Relaxed structures: I41/a CaZnF4(101) on R-3m B6As(01-12)

2 cells of CaZnF4(101) on 2 of B6As(01-12), with [010] along [01-1-1]; the film is strained by +1.4% and +1.2% in the plane and −0.9% along its normal. The learned potential PET-MAD placed the film on the substrate, for up to three pairs of terminations. DFT then relaxed up to 6 Å on each side of the interface, with the rest of the substrate held and the rest of the film rigid, and the same atoms of each slab alone.

The interface (20 As, 120 B, 16 Ca, 64 F and 16 Zn atoms), relaxed in r2SCAN+rVV10:
236
Lattice="5.3108 0 0 0 12.26 0 0 0 51.2" pbc="T T F"
B 3.676 3.069 6.654
B 3.676 9.199 6.654
As 2.545 -0.001 6.818
B 5.069 2.263 6.758
B 5.069 3.874 6.761
As 2.545 6.129 6.818
B 5.069 8.393 6.758
B 5.069 10.004 6.761
B 3.617 1.594 7.511
B 3.618 4.538 7.515
B 3.617 7.724 7.511
B 3.618 10.668 7.515
B 0.916 3.068 7.835
B 0.916 9.198 7.835
B 2.628 3.066 8.017
B 2.628 9.196 8.017
B 5.209 1.631 8.327
B 5.207 4.504 8.33
B 5.209 7.761 8.327
B 5.207 10.634 8.33
As 0.968 0.002 8.668
As 0.968 6.133 8.668
B 3.733 2.108 9.237
B 3.731 4.021 9.24
B 3.733 8.238 9.237
B 3.731 10.151 9.24
B 5.227 3.066 9.325
B 5.227 9.196 9.325
B 1.864 0 10.445
B 1.864 6.13 10.445
B 3.347 0.954 10.513
B 3.347 5.176 10.513
B 3.347 7.084 10.513
B 3.347 11.306 10.513
As 0.895 3.064 11.066
As 0.895 9.194 11.066
B 1.884 1.383 11.477
B 1.884 4.747 11.477
B 1.884 7.513 11.477
B 1.884 10.877 11.477
B 4.444 0 11.73
B 4.444 6.13 11.73
B 0.883 0 11.973
B 0.883 6.13 11.973
B 3.443 1.383 12.225
B 3.443 4.747 12.225
B 3.443 7.513 12.225
B 3.443 10.877 12.225
As 4.429 3.065 12.647
As 4.429 9.195 12.647
B 1.979 0.95 13.199
B 1.979 5.18 13.199
B 1.979 7.08 13.199
B 1.979 11.31 13.199
B 3.48 0 13.263
B 3.48 6.13 13.263
B 0.074 3.065 14.398
B 0.074 9.195 14.398
B 1.575 2.115 14.462
B 1.575 4.014 14.462
B 1.575 8.245 14.462
B 1.575 10.145 14.462
As 4.436 0 15.014
As 4.436 6.13 15.014
B 0.111 1.682 15.435
B 0.111 4.448 15.435
B 0.111 7.812 15.435
B 0.111 10.578 15.435
B 2.671 3.065 15.688
B 2.671 9.195 15.688
B 4.42 3.065 15.931
B 4.42 9.195 15.931
B 1.67 1.682 16.183
B 1.67 4.448 16.183
B 1.67 7.812 16.183
B 1.67 10.578 16.183
As 2.656 0 16.605
As 2.656 6.13 16.605
B 0.206 2.115 17.157
B 1.707 3.065 17.221
B 0.206 4.014 17.157
B 0.206 8.245 17.157
B 1.707 9.195 17.221
B 0.206 10.145 17.157
B 3.612 0 18.356
B 5.113 0.95 18.42
B 5.113 5.18 18.42
B 3.612 6.13 18.356
B 5.113 7.08 18.42
B 5.113 11.31 18.42
As 2.663 3.065 18.972
As 2.663 9.195 18.972
B 3.649 1.383 19.394
B 3.649 4.747 19.394
B 3.649 7.513 19.394
B 3.649 10.877 19.394
B 0.898 0 19.646
B 0.898 6.13 19.646
B 2.647 0 19.889
B 2.647 6.13 19.889
B 5.208 1.383 20.142
B 5.208 4.747 20.142
B 5.208 7.513 20.142
B 5.208 10.877 20.142
As 0.882 3.068 20.543
As 0.887 9.194 20.557
B 3.745 0.954 21.105
B 3.745 5.186 21.114
B 3.746 7.08 21.114
B 3.743 11.311 21.111
B 5.241 6.13 21.191
B 5.237 12.257 21.176
B 1.845 3.082 22.273
B 1.855 9.192 22.298
B 3.337 2.119 22.357
B 3.336 4.036 22.384
B 3.351 8.231 22.392
B 3.348 10.152 22.383
As 0.847 0.001 22.937
As 0.827 6.136 22.988
B 1.875 1.675 23.28
B 1.867 4.471 23.327
B 1.89 7.798 23.34
B 1.88 10.598 23.323
B 4.418 3.062 23.59
B 4.44 9.189 23.606
B 0.865 3.055 23.767
B 0.88 9.189 23.804
B 3.423 1.643 24.067
B 3.436 4.478 24.117
B 3.459 7.772 24.125
B 3.45 10.597 24.102
As 4.45 0.013 24.66
As 4.477 6.127 24.771
B 1.95 2.136 24.953
B 1.947 3.879 24.973
B 1.975 8.302 25.008
B 1.972 10.046 24.975
B 3.461 3.025 25.107
B 3.517 9.198 25.141
F 1.501 4.557 26.142
F 1.568 10.797 26.13
Zn 0.777 1.019 26.167
F 4.113 3.014 26.378
F 4.17 9.34 26.391
Zn 1.481 7.047 26.507
F 0.582 1.693 27.975
F 0.739 6.122 28.013
F 2.893 7.751 28.007
Ca 5.225 3.937 28.12
Ca 2.51 9.983 28.14
F 3.718 11.872 28.421
F 3.735 5.351 29.054
F 1.183 11.505 29.145
Ca 2.38 1.283 29.285
Ca 4.7 7.444 29.269
F 1.577 3.595 29.512
F 4.118 2.715 29.78
F 1.202 8.853 29.769
F 3.973 9.563 29.77
Zn 4.889 11.263 30.177
Zn 2.279 5.223 30.311
F 0.683 6.226 30.74
F 3.587 0.224 30.945
F 0.952 1.169 31.058
F 3.31 7.16 31.065
Zn 2.065 8.647 31.486
Zn 4.821 2.37 31.564
F 3.058 4.649 31.962
F 0.402 10.778 31.962
F 0.402 3.922 32.292
F 3.057 10.052 32.292
Ca 4.755 6.073 32.676
Ca 2.1 12.203 32.676
F 3.381 1.963 32.77
F 0.726 8.093 32.77
F 0.824 1.57 33.741
F 3.479 7.7 33.741
Ca 2.107 3.59 33.834
Ca 4.762 9.72 33.834
F 1.15 5.743 34.214
F 3.805 11.873 34.214
F 3.806 5.013 34.546
F 1.15 11.143 34.546
Zn 4.744 1.103 34.998
Zn 2.088 7.233 34.998
F 3.377 2.39 35.436
F 0.722 8.52 35.436
F 0.83 3.436 35.752
F 3.485 9.566 35.752
Zn 4.772 4.722 36.194
Zn 2.117 10.852 36.194
F 0.402 0.812 36.641
F 3.058 6.942 36.641
F 3.057 0.086 36.971
F 0.402 6.216 36.971
Ca 2.1 2.237 37.355
F 3.381 4.257 37.45
Ca 4.755 8.367 37.355
F 0.726 10.387 37.45
F 0.824 3.864 38.42
F 3.479 9.994 38.42
Ca 2.107 5.884 38.513
Ca 4.762 12.014 38.513
F 3.805 1.907 38.894
F 1.15 8.037 38.894
F 1.15 1.177 39.226
F 3.806 7.307 39.226
Zn 4.807 3.362 39.78
Zn 2.152 9.492 39.78
F 3.449 4.713 40.054
F 0.793 10.843 40.054
F 0.905 5.79 40.486
F 3.561 11.92 40.486
Zn 2.358 1.189 40.726
Zn 5.013 7.319 40.726
F 0.81 3.033 41.242
F 3.465 9.163 41.242
F 3.508 2.544 41.476
F 0.853 8.674 41.476
Ca 2.272 4.711 42.034
Ca 4.927 10.841 42.034
F 1.167 0.401 42.092
F 3.822 6.531 42.092
F 3.857 0.446 43.141
F 1.202 6.576 43.141
Ca 5.188 2.235 43.261
Ca 2.533 8.365 43.261
F 3.765 4.132 43.6
F 1.109 10.262 43.6
F 0.925 4.154 43.797
Zn 4.894 5.717 43.83
F 3.58 10.284 43.797
Zn 2.239 11.847 43.83
F 1.26 1.004 44.617
F 3.916 7.134 44.617

The strained slab of I41/a CaZnF4(101) alone (16 Ca, 64 F and 16 Zn atoms), relaxed in r2SCAN+rVV10:
96
Lattice="5.3108 0 0 0 12.26 0 0 0 32" pbc="T T F"
F 3.071 4.772 6.997
F 0.416 10.902 6.997
Zn 4.745 0.06 7.765
F 3.422 1.618 7.823
Zn 2.09 6.19 7.765
F 0.767 7.748 7.822
F 0.581 1.625 7.992
F 3.237 7.754 7.992
Ca 4.462 3.541 8.354
Ca 1.808 9.67 8.353
F 0.482 5.323 8.457
F 3.138 11.453 8.458
F 3.179 5.357 9.509
F 0.524 11.487 9.509
Ca 2.062 1.055 9.574
Ca 4.719 7.186 9.574
F 0.827 3.226 10.106
F 3.49 9.355 10.104
F 3.52 2.73 10.364
F 0.871 8.858 10.364
Zn 1.978 4.577 10.87
Zn 4.634 10.709 10.87
F 0.773 6.102 11.114
F 3.428 12.233 11.114
F 0.874 1.054 11.54
F 3.531 7.184 11.54
Zn 4.831 2.4 11.831
Zn 2.177 8.528 11.832
F 3.179 4.585 12.37
F 0.524 10.715 12.37
F 0.523 3.859 12.7
F 3.179 9.989 12.7
Ca 4.877 6.01 13.084
Ca 2.221 12.14 13.084
F 3.503 1.9 13.178
F 0.847 8.03 13.178
F 0.946 1.506 14.149
F 3.601 7.636 14.149
Ca 2.228 3.527 14.242
Ca 4.884 9.657 14.242
F 1.272 5.68 14.622
F 3.927 11.81 14.622
F 3.927 4.95 14.954
F 1.272 11.08 14.954
Zn 4.865 1.039 15.405
Zn 2.21 7.169 15.405
F 3.499 2.327 15.844
F 0.843 8.457 15.844
F 0.951 3.373 16.16
F 3.607 9.503 16.16
Zn 4.894 4.659 16.602
Zn 2.239 10.789 16.602
F 0.524 0.749 17.049
F 3.179 6.879 17.049
F 3.179 0.023 17.379
F 0.523 6.153 17.379
Ca 2.221 2.174 17.763
Ca 4.877 8.304 17.763
F 3.503 4.193 17.858
F 0.847 10.324 17.858
F 0.946 3.8 18.828
F 3.601 9.93 18.828
Ca 2.228 5.821 18.921
Ca 4.884 11.951 18.921
F 3.927 1.844 19.301
F 1.272 7.974 19.301
F 1.272 1.114 19.634
F 3.927 7.244 19.634
Zn 4.929 3.299 20.188
Zn 2.273 9.429 20.188
F 3.571 4.65 20.462
F 0.915 10.78 20.462
F 1.027 5.727 20.894
F 3.683 11.857 20.894
Zn 2.479 1.126 21.134
Zn 5.135 7.256 21.134
F 0.931 2.97 21.65
F 3.587 9.1 21.65
F 3.63 2.481 21.884
F 0.975 8.611 21.884
Ca 2.394 4.648 22.442
Ca 5.049 10.778 22.442
F 1.288 0.337 22.5
F 3.944 6.468 22.5
F 3.979 0.383 23.549
F 1.324 6.513 23.549
Ca 5.31 2.171 23.669
Ca 2.654 8.301 23.669
F 3.886 4.069 24.008
F 1.231 10.199 24.008
F 1.047 4.09 24.205
Zn 5.016 5.654 24.238
F 3.702 10.22 24.205
Zn 2.36 11.784 24.238
F 1.382 0.941 25.024
F 4.037 7.071 25.024

The interface (20 As, 120 B, 16 Ca, 64 F and 16 Zn atoms), relaxed in r2SCAN+rVV10:
236
Lattice="5.3108 0 0 0 12.26 0 0 0 51.2" pbc="T T F"
B 3.676 3.069 6.757
B 3.676 9.199 6.757
As 2.545 -0.001 6.921
B 5.069 2.263 6.861
B 5.069 3.874 6.864
As 2.545 6.129 6.921
B 5.069 8.393 6.861
B 5.069 10.004 6.864
B 3.617 1.594 7.614
B 3.618 4.538 7.618
B 3.617 7.724 7.614
B 3.618 10.668 7.618
B 0.916 3.068 7.938
B 0.916 9.198 7.938
B 2.628 3.066 8.12
B 2.628 9.196 8.12
B 5.209 1.631 8.43
B 5.207 4.504 8.433
B 5.209 7.761 8.43
B 5.207 10.634 8.433
As 0.968 0.002 8.771
As 0.968 6.133 8.771
B 3.733 2.108 9.34
B 3.731 4.021 9.343
B 3.733 8.238 9.34
B 3.731 10.151 9.343
B 5.227 3.066 9.428
B 5.227 9.196 9.428
B 1.864 0 10.548
B 1.864 6.13 10.548
B 3.347 0.954 10.615
B 3.347 5.176 10.616
B 3.347 7.084 10.615
B 3.347 11.306 10.616
As 0.895 3.064 11.169
As 0.895 9.194 11.169
B 1.884 1.383 11.58
B 1.884 4.747 11.58
B 1.884 7.513 11.58
B 1.884 10.877 11.58
B 4.444 0 11.833
B 4.444 6.13 11.833
B 0.883 0 12.075
B 0.883 6.13 12.075
B 3.443 1.383 12.328
B 3.443 4.747 12.328
B 3.443 7.513 12.328
B 3.443 10.877 12.328
As 4.429 3.065 12.75
As 4.429 9.195 12.75
B 1.979 0.95 13.302
B 1.979 5.18 13.302
B 1.979 7.08 13.302
B 1.979 11.31 13.302
B 3.48 0 13.366
B 3.48 6.13 13.366
B 0.074 3.065 14.501
B 0.074 9.195 14.501
B 1.575 2.115 14.565
B 1.575 4.014 14.565
B 1.575 8.245 14.565
B 1.575 10.145 14.565
As 4.436 0 15.117
As 4.436 6.13 15.117
B 0.111 1.682 15.538
B 0.111 4.448 15.538
B 0.111 7.812 15.538
B 0.111 10.578 15.538
B 2.671 3.065 15.791
B 2.671 9.195 15.791
B 4.42 3.065 16.034
B 4.42 9.195 16.034
B 1.67 1.682 16.286
B 1.67 4.448 16.286
B 1.67 7.812 16.286
B 1.67 10.578 16.286
As 2.656 0 16.708
As 2.656 6.13 16.708
B 0.206 2.115 17.26
B 1.707 3.065 17.324
B 0.206 4.014 17.26
B 0.206 8.245 17.26
B 1.707 9.195 17.324
B 0.206 10.145 17.26
B 3.612 0 18.459
B 5.113 0.95 18.523
B 5.113 5.18 18.523
B 3.612 6.13 18.459
B 5.113 7.08 18.523
B 5.113 11.31 18.523
As 2.663 3.065 19.075
As 2.663 9.195 19.075
B 3.649 1.383 19.497
B 3.649 4.747 19.497
B 3.649 7.513 19.497
B 3.649 10.877 19.497
B 0.898 0 19.749
B 0.898 6.13 19.749
B 2.647 0 19.992
B 2.647 6.13 19.992
B 5.208 1.383 20.244
B 5.208 4.747 20.244
B 5.208 7.513 20.244
B 5.208 10.877 20.244
As 0.884 9.193 20.648
As 0.886 3.065 20.656
B 3.749 0.954 21.214
B 3.744 5.185 21.216
B 3.748 7.076 21.215
B 3.746 11.308 21.211
B 5.238 0.002 21.284
B 5.242 6.13 21.294
B 1.856 3.067 22.396
B 1.855 9.179 22.374
B 3.357 2.116 22.481
B 3.34 4.041 22.49
B 3.347 8.228 22.48
B 3.347 10.142 22.463
As 0.867 12.252 23.046
As 0.817 6.133 23.1
B 1.899 1.659 23.414
B 1.869 4.47 23.431
B 1.886 7.79 23.42
B 1.887 10.575 23.399
B 4.434 3.085 23.714
B 4.433 9.194 23.687
B 0.878 3.056 23.885
B 0.882 9.195 23.868
B 3.472 1.679 24.209
B 3.431 4.5 24.218
B 3.452 7.788 24.21
B 3.434 10.601 24.181
As 4.45 12.238 24.764
As 4.449 6.144 24.867
B 2.008 2.188 25.061
B 1.953 3.918 25.089
B 1.981 8.359 25.068
B 1.961 10.088 25.069
B 3.517 9.226 25.245
B 3.511 3.087 25.262
F 1.596 1.419 26.184
F 1.375 4.532 26.226
F 1.51 7.627 26.169
Zn 0.826 11.205 26.297
F 4.237 9.267 26.447
Zn 4.613 3.523 26.89
Ca 3.258 1.03 27.886
Ca 0.346 6.827 27.885
F 3.507 7.039 27.989
F 1.518 11.851 28.052
F 5.221 2.094 28.175
F 4.561 4.645 28.442
F 4.285 11.472 28.797
F 1.653 5.193 28.868
Zn 3.256 5.959 29.584
F 0.03 8.412 29.64
F 2.559 2.163 29.654
Zn 0.566 12.159 29.721
Ca 0.729 3.624 30.282
F 2.607 7.669 30.365
Ca 3.531 9.697 30.372
F 0.026 1.472 30.62
F 4.868 5.759 30.648
F 2.239 11.736 30.609
F 2.168 5.255 31.42
F 4.831 11.341 31.403
Ca 0.793 7.408 31.644
Ca 3.381 1.284 31.676
F 4.429 3.406 32.007
F 1.774 9.536 32.007
F 1.774 2.675 32.339
F 4.429 8.806 32.339
Zn 3.491 4.895 32.791
Zn 0.836 11.025 32.791
F 2.202 0.053 33.229
F 4.858 6.183 33.229
F 4.75 1.099 33.545
F 2.094 7.229 33.545
Zn 0.807 2.385 33.987
Zn 3.462 8.515 33.987
F 2.521 4.605 34.434
F 5.177 10.735 34.434
F 5.178 3.879 34.764
F 2.522 10.009 34.764
Ca 0.824 6.029 35.148
Ca 3.479 12.159 35.148
F 2.198 1.919 35.243
F 4.854 8.049 35.243
F 4.755 1.526 36.213
F 2.1 7.656 36.213
Ca 3.473 3.547 36.306
Ca 0.817 9.677 36.306
F 4.429 5.7 36.687
F 1.774 11.83 36.687
F 1.774 4.969 37.019
F 4.429 11.099 37.019
Zn 0.836 1.059 37.47
Zn 3.491 7.189 37.47
F 2.202 2.347 37.908
F 4.858 8.477 37.908
F 4.75 3.393 38.224
F 2.094 9.523 38.224
Zn 0.807 4.679 38.666
Zn 3.462 10.809 38.666
F 5.177 0.769 39.114
F 2.521 6.899 39.114
F 2.522 0.042 39.443
F 5.178 6.172 39.443
Ca 3.475 2.215 39.821
F 2.316 4.232 39.753
Ca 0.82 8.345 39.821
F 4.971 10.362 39.753
Ca 3.449 5.824 40.937
Ca 0.793 11.954 40.937
F 4.7 3.822 41.028
F 2.044 9.952 41.028
F 1.73 1.84 41.297
F 4.385 7.97 41.297
F 4.43 1.187 41.807
F 1.775 7.317 41.807
Zn 0.653 3.053 42.346
F 1.931 4.594 42.335
Zn 3.308 9.183 42.346
F 4.587 10.724 42.335
F 4.469 5.893 43.091
F 1.813 12.023 43.091
Zn 3.334 1.06 43.412
Zn 0.679 7.191 43.412
F 4.694 3.007 43.811
F 2.038 9.137 43.811
F 2.108 2.464 43.973
F 4.763 8.594 43.973
Ca 3.076 4.521 44.162
Ca 0.42 10.651 44.162
F 1.632 6.123 44.697
F 4.287 12.253 44.697

The strained slab of I41/a CaZnF4(101) alone (16 Ca, 64 F and 16 Zn atoms), relaxed in r2SCAN+rVV10:
96
Lattice="5.3108 0 0 0 12.26 0 0 0 32" pbc="T T F"
F 3.055 3.657 7.05
F 0.402 9.787 7.049
Ca 1.604 5.263 7.566
Ca 4.264 11.394 7.567
F 5.242 1.185 7.76
F 2.579 7.316 7.758
F 2.663 0.664 7.939
F 0.001 6.787 7.937
Zn 4.015 2.593 8.339
Zn 1.361 8.727 8.341
F 0.215 3.898 8.642
F 2.872 10.032 8.64
Zn 1.375 0.597 9.391
F 2.747 5.192 9.39
Zn 4.027 6.725 9.39
F 0.098 11.321 9.389
F 2.915 2.483 9.94
F 0.259 8.612 9.938
F 0.294 1.821 10.428
F 2.948 7.953 10.425
F 5.293 5.97 10.708
F 2.642 12.1 10.706
Ca 1.24 3.967 10.793
Ca 3.896 10.097 10.793
Ca 3.866 1.446 11.91
Ca 1.21 7.575 11.909
F 2.381 5.56 11.969
F 5.037 11.69 11.969
F 4.82 3.618 12.284
F 2.164 9.748 12.284
F 2.164 2.888 12.616
F 4.819 9.018 12.616
Zn 3.881 5.108 13.067
Zn 1.226 11.238 13.067
F 2.593 0.266 13.505
F 5.248 6.396 13.505
F 5.14 1.311 13.822
F 2.485 7.441 13.822
Zn 1.197 2.598 14.263
Zn 3.853 8.728 14.263
F 2.912 4.818 14.711
F 0.257 10.948 14.711
F 0.257 4.091 15.04
F 2.913 10.221 15.04
Ca 3.87 0.112 15.425
Ca 1.214 6.242 15.425
F 2.589 2.132 15.519
F 5.244 8.262 15.519
F 5.146 1.739 16.489
F 2.49 7.869 16.489
Ca 3.863 3.759 16.583
Ca 1.208 9.889 16.583
F 4.82 5.912 16.963
F 2.164 12.042 16.963
F 2.164 5.182 17.295
F 4.819 11.312 17.295
Zn 1.226 1.272 17.746
Zn 3.881 7.402 17.746
F 2.593 2.559 18.184
F 5.248 8.69 18.184
F 5.14 3.605 18.501
F 2.485 9.735 18.501
Zn 1.197 4.892 18.943
Zn 3.853 11.022 18.943
F 0.257 0.982 19.39
F 2.912 7.112 19.39
F 2.913 0.255 19.72
F 0.257 6.385 19.72
F 2.706 4.445 20.029
F 0.051 10.575 20.029
Ca 3.866 2.428 20.097
Ca 1.21 8.558 20.097
Ca 3.839 6.037 21.213
Ca 1.184 12.167 21.213
F 5.09 4.035 21.304
F 2.435 10.165 21.304
F 2.12 2.053 21.574
F 4.776 8.183 21.574
F 4.82 1.399 22.083
F 2.165 7.529 22.083
Zn 1.043 3.266 22.622
F 2.322 4.806 22.611
Zn 3.698 9.396 22.622
F 4.977 10.936 22.611
F 4.859 6.106 23.367
F 2.204 12.236 23.367
Zn 3.725 1.273 23.689
Zn 1.069 7.403 23.689
F 5.084 3.22 24.088
F 2.429 9.35 24.088
F 2.498 2.677 24.25
F 5.153 8.807 24.25
Ca 3.466 4.734 24.438
Ca 0.811 10.864 24.438
F 4.677 0.205 24.973
F 2.022 6.335 24.973
